Relaxed surfaces of CoTe3 (P21/c)

Miller indices refer to the conventional cell with roughly a = 9.4 Å, b = 6.3 Å, c = 6.6 Å, beta = 91.8°. A slab's termination, or an adsorbate's site, needn't be the most stable one. Unless it was free, the lattice is the bulk crystal's, which may come from another functional.

A (100) slab (4 Co and 12 Te atoms), relaxed in r2SCAN:
16
Lattice="6.3147 0 0 0 6.4805 0 0 0 22.2037" pbc="T T F"
Te 2.073 0.925 7.196
Te 0.83 3.43 7.162
Te 4.124 3.142 8.725
Te 5.432 6.328 8.774
Co 3.157 0.856 9.556
Co 0.03 3.982 9.62
Te 2.356 4.944 10.203
Te 0.847 1.69 10.316
Te 4.005 0.859 11.9
Te 5.514 4.086 12.013
Co 3.187 5.048 12.597
Co 0 1.693 12.66
Te 2.275 2.702 13.442
Te 0.967 5.888 13.491
Te 5.23 1.624 15.021
Te 3.987 5.6 15.054

A (100) slab with CO2H added as an adsorbate (1 C, 4 Co, 1 H, 2 O and 12 Te atoms), relaxed in r2SCAN with the first 8 atoms held:
20
Lattice="6.3147 0 0 0 6.4805 0 0 0 22.2037" pbc="T T F"
Te 2.073 0.925 5.945
Te 0.832 3.43 5.913
Te 4.123 3.141 7.475
Te 5.432 6.328 7.524
Co 3.156 0.856 8.306
Co 0.03 3.982 8.369
Te 2.356 4.944 8.953
Te 0.847 1.69 9.066
Te 4.003 0.84 10.723
Te 5.487 4.095 10.679
Co 6.279 1.796 11.411
Co 3.165 4.954 11.404
Te 2.239 2.639 12.117
Te 0.909 5.946 12.178
Te 4.294 4.894 13.836
Te 5.564 2.374 13.899
C 2.616 4.325 15.235
H 3.342 2.573 15.335
O 1.822 5.169 15.51
O 2.651 3.118 15.767

A (100) slab with CO2H added as an adsorbate (1 C, 4 Co, 1 H, 2 O and 12 Te atoms), relaxed in r2SCAN with the first 8 atoms held:
20
Lattice="6.3147 0 0 0 6.4805 0 0 0 22.2037" pbc="T T F"
Te 2.073 0.925 5.945
Te 0.832 3.43 5.913
Te 4.123 3.141 7.475
Te 5.432 6.328 7.524
Co 3.156 0.856 8.306
Co 0.03 3.982 8.369
Te 2.356 4.944 8.953
Te 0.847 1.69 9.066
Te 3.991 0.855 10.732
Te 5.486 4.092 10.669
Co 6.275 1.811 11.408
Co 3.173 4.949 11.434
Te 2.229 2.635 12.174
Te 0.863 5.959 12.224
Te 4.334 4.941 13.745
Te 5.524 2.374 13.858
O 2.603 4.462 14.843
C 2.874 4.082 16.081
H 1.945 3.886 16.639
O 3.979 3.955 16.551

A (100) slab (4 Co and 12 Te atoms), relaxed in r2SCAN with the first 8 atoms held:
16
Lattice="6.3147 0 0 0 6.4805 0 0 0 22.2037" pbc="T T F"
Te 2.073 0.925 5.945
Te 0.832 3.43 5.913
Te 4.123 3.141 7.475
Te 5.432 6.328 7.524
Co 3.156 0.856 8.306
Co 0.03 3.982 8.369
Te 2.356 4.944 8.953
Te 0.847 1.69 9.066
Te 3.974 0.85 10.741
Te 5.49 4.098 10.682
Co 6.283 1.794 11.396
Co 3.16 4.956 11.36
Te 2.205 2.662 12.22
Te 0.9 5.92 12.211
Te 5.464 2.347 13.834
Te 4.223 4.854 13.754
